Relaxed structures: Fm-3m Au(110) on Imma MgB7(010)

4 cells of Au(110) on 1 of MgB7(010), with [1-10] along [100]; the film is strained by +2.4% and −1.6% in the plane and −0.4% along its normal. The learned potential PET-MAD placed the film on the substrate, for up to three pairs of terminations. DFT then relaxed up to 6 Å on each side of the interface, with the rest of the substrate held and the rest of the film rigid, and the same atoms of each slab alone.

The interface (Au32B112Mg16), relaxed in r2SCAN+rVV10:
160
Lattice="5.9545 0 0 0 8.0925 0 0 0 46.08" pbc="T T F"
Mg 4.498 1.989 6.992
Mg 5.935 5.217 7.464
B 5.944 7.854 7.906
B 3 4.261 7.976
B 0.029 3.065 8.219
B 2.958 0.984 8.364
B 0.026 1.389 8.665
B 2.97 2.672 8.667
B 4.498 0.346 8.761
B 1.458 0.353 8.757
B 1.521 3.699 8.762
B 4.454 3.698 8.792
B 2.051 5.392 8.954
B 3.911 5.39 8.965
B 0.949 6.776 8.979
B 5.014 6.773 8.985
B 0.932 1.325 10.249
B 5.027 1.327 10.261
B 2.05 2.719 10.262
B 3.91 2.719 10.28
B 1.515 4.409 10.424
B 4.447 4.406 10.44
B 1.471 7.732 10.425
B 4.482 7.734 10.431
B 2.979 5.47 10.476
B 0.001 6.676 10.491
B 0.002 4.97 11.11
B 2.977 7.168 11.115
B 0.001 0.204 11.327
B 2.977 3.841 11.328
Mg 2.977 1.097 12.193
Mg 0 2.95 12.193
Mg 1.489 6.069 12.193
Mg 4.466 6.069 12.193
B 0 0.198 13.064
B 2.977 3.848 13.064
B 0 4.98 13.321
B 2.977 7.159 13.321
B 2.977 5.473 13.936
B 0 6.666 13.936
B 1.506 4.408 13.982
B 4.448 4.408 13.982
B 1.471 7.731 13.982
B 4.484 7.731 13.982
B 0.927 1.322 14.131
B 5.027 1.322 14.131
B 2.05 2.724 14.131
B 3.904 2.724 14.131
B 2.05 5.368 15.463
B 3.904 5.368 15.463
B 0.927 6.771 15.463
B 5.027 6.771 15.463
B 1.471 0.361 15.611
B 4.484 0.361 15.611
B 1.506 3.685 15.611
B 4.448 3.685 15.611
B 0 1.427 15.658
B 2.977 2.619 15.658
B 2.977 0.934 16.273
B 0 3.113 16.273
B 2.977 4.244 16.53
B 0 7.894 16.53
Mg 1.489 2.023 17.401
Mg 4.466 2.023 17.401
Mg 0 5.143 17.401
Mg 2.977 6.996 17.401
B 2.977 4.244 18.272
B 0 7.894 18.272
B 2.977 0.934 18.529
B 0 3.113 18.529
B 0 1.427 19.144
B 2.977 2.619 19.144
B 1.471 0.361 19.19
B 4.483 0.361 19.19
B 1.506 3.685 19.19
B 4.448 3.685 19.19
B 2.05 5.368 19.339
B 3.904 5.368 19.339
B 0.927 6.771 19.339
B 5.027 6.771 19.339
B 0.927 1.322 20.671
B 5.027 1.322 20.671
B 2.05 2.724 20.671
B 3.904 2.724 20.671
B 1.506 4.408 20.819
B 4.448 4.408 20.819
B 1.471 7.731 20.819
B 4.483 7.731 20.819
B 2.977 5.473 20.866
B 0 6.666 20.866
B 0 4.98 21.481
B 2.977 7.159 21.481
B 0 0.198 21.738
B 2.977 3.848 21.738
Mg 2.977 1.097 22.609
Mg 0 2.95 22.609
Mg 1.489 6.069 22.609
Mg 4.466 6.069 22.609
B 0.003 0.214 23.492
B 2.974 3.817 23.476
B 5.953 4.97 23.716
B 2.978 7.159 23.731
B 2.976 5.447 24.315
B 0.001 6.666 24.349
B 1.502 4.39 24.378
B 4.447 4.392 24.379
B 1.47 7.731 24.401
B 4.49 7.729 24.402
B 0.927 1.322 24.58
B 5.03 1.322 24.575
B 2.05 2.706 24.571
B 3.906 2.708 24.564
B 2.036 5.348 25.809
B 3.923 5.352 25.807
B 0.93 6.748 25.862
B 5.016 6.749 25.86
B 1.46 0.35 26.045
B 4.49 0.356 26.041
B 1.523 3.686 26.028
B 4.441 3.676 26.025
B 3.004 2.623 26.122
B 5.934 1.395 26.157
B 5.926 3.109 26.581
B 3.007 0.954 26.669
B 2.992 4.252 26.869
B 5.946 7.873 26.891
Mg 2.928 6.782 27.418
Mg 1.499 2.141 27.907
Au 5.91 4.156 28.816
Au 0.046 0.023 29.024
Au 3.007 4.41 29.012
Au 3.195 0.558 29.13
Au 4.528 6.307 30.467
Au 1.612 6.374 30.457
Au 1.559 2.394 30.584
Au 4.631 2.421 30.555
Au 0.1 0.305 31.93
Au 3.106 0.366 31.974
Au 0.116 4.445 31.966
Au 3.074 4.398 31.971
Au 1.585 2.376 33.434
Au 4.584 2.382 33.424
Au 1.606 6.442 33.405
Au 4.569 6.429 33.413
Au 0.108 0.36 34.886
Au 3.085 0.36 34.886
Au 0.108 4.406 34.886
Au 3.085 4.406 34.886
Au 1.599 2.381 36.297
Au 4.576 2.381 36.297
Au 1.599 6.427 36.297
Au 4.576 6.427 36.297
Au 0.11 0.356 37.87
Au 3.087 0.356 37.87
Au 0.11 4.402 37.87
Au 3.087 4.402 37.87
Au 1.6 2.379 39.128
Au 4.577 2.379 39.128
Au 1.6 6.425 39.128
Au 4.577 6.425 39.128

The strained slab of Fm-3m Au(110) alone (Au32), relaxed in r2SCAN+rVV10:
32
Lattice="5.9545 0 0 0 8.0925 0 0 0 23.04" pbc="T T F"
Au 0.107 0.352 6.546
Au 3.085 0.352 6.546
Au 0.107 4.398 6.546
Au 3.085 4.398 6.546
Au 1.596 2.375 7.803
Au 4.573 2.375 7.803
Au 1.596 6.421 7.803
Au 4.573 6.421 7.803
Au 0.106 0.352 9.372
Au 3.083 0.352 9.372
Au 0.106 4.399 9.372
Au 3.083 4.399 9.372
Au 1.594 2.376 10.766
Au 4.571 2.376 10.766
Au 1.594 6.422 10.766
Au 4.571 6.422 10.766
Au 0.105 0.352 12.258
Au 3.082 0.352 12.258
Au 0.105 4.399 12.258
Au 3.082 4.399 12.258
Au 1.596 2.373 13.669
Au 4.573 2.373 13.669
Au 1.596 6.42 13.669
Au 4.573 6.42 13.669
Au 0.107 0.348 15.242
Au 3.084 0.348 15.242
Au 0.107 4.394 15.242
Au 3.084 4.394 15.242
Au 1.597 2.372 16.5
Au 4.574 2.372 16.5
Au 1.597 6.418 16.5
Au 4.574 6.418 16.5
